Relaxed crystal structures

Ca6Zn2O (P21/c), relaxed in r2SCAN:
{"group": "P2_1/c", "cell": {"a": 6.774, "b": 7.314, "c": 11.9, "beta": 123.17}, "sites": [["Ca", "4e", 0.1353, 0.0215, 0.2359], ["Ca", "4e", 0.2205, 0.7083, 0.0482], ["Ca", "4e", 0.3437, 0.1794, 0.0474], ["Zn", "4e", 0.2834, 0.0843, 0.7505], ["O", "2a", 0, 0, 0]]}

La2ZnFeO6 (C2/m), relaxed in r2SCAN:
{"group": "C2/m", "cell": {"a": 9.567, "b": 5.424, "c": 5.556, "beta": 123.37}, "sites": [["La", "4i", 0.2466, 0, 0.7428], ["Zn", "2a", 0, 0, 0], ["Fe", "2d", 0, 0.5, 0.5], ["O", "4i", 0.2457, 0, 0.1636], ["O", "8j", 0.0444, 0.2606, 0.3121]]}

Ba2MnZn2As2O2 (I4/mmm), relaxed in r2SCAN:
{"group": "I4/mmm", "cell": {"a": 4.223, "c": 19.507}, "sites": [["Ba", "4e", 0, 0, 0.4089], ["Mn", "2a", 0, 0, 0], ["Zn", "4d", 0, 0.5, 0.25], ["As", "4e", 0, 0, 0.1751], ["O", "4c", 0, 0.5, 0]]}

CuZn3O(PO4)2 (C2/m), relaxed in r2SCAN:
{"group": "C2/m", "cell": {"a": 9.785, "b": 7.999, "c": 9.714, "beta": 119.28}, "sites": [["Cu", "4g", 0, 0.1893, 0], ["Zn", "4i", 0.1529, 0, 0.6111], ["Zn", "8j", 0.0115, 0.3044, 0.3317], ["P", "4i", 0.2415, 0, 0.3576], ["P", "4i", 0.2981, 0, 0.9989], ["O", "4h", 0, 0.179, 0.5], ["O", "4i", 0.1416, 0, 0.0055], ["O", "4i", 0.2666, 0, 0.8307], ["O", "4i", 0.3118, 0, 0.5431], ["O", "4i", 0.3821, 0, 0.3289], ["O", "8j", 0.1022, 0.3426, 0.9159], ["O", "8j", 0.1477, 0.1594, 0.2891]]}

CeZnSbO (P4/nmm), relaxed in r2SCAN:
{"group": "P4/nmm", "origin": 2, "cell": {"a": 4.191, "c": 9.55}, "sites": [["Ce", "2c", 0.25, 0.25, 0.3809], ["Zn", "2a", 0.75, 0.25, 0], ["Sb", "2c", 0.25, 0.25, 0.8199], ["O", "2b", 0.75, 0.25, 0.5]]}

CeZnPO (R-3m), relaxed in r2SCAN:
{"group": "R-3m", "cell": {"a": 3.99, "c": 31.245}, "sites": [["Ce", "6c", 0, 0, 0.1185], ["Zn", "6c", 0, 0, 0.304], ["P", "6c", 0, 0, 0.3849], ["O", "6c", 0, 0, 0.1949]]}
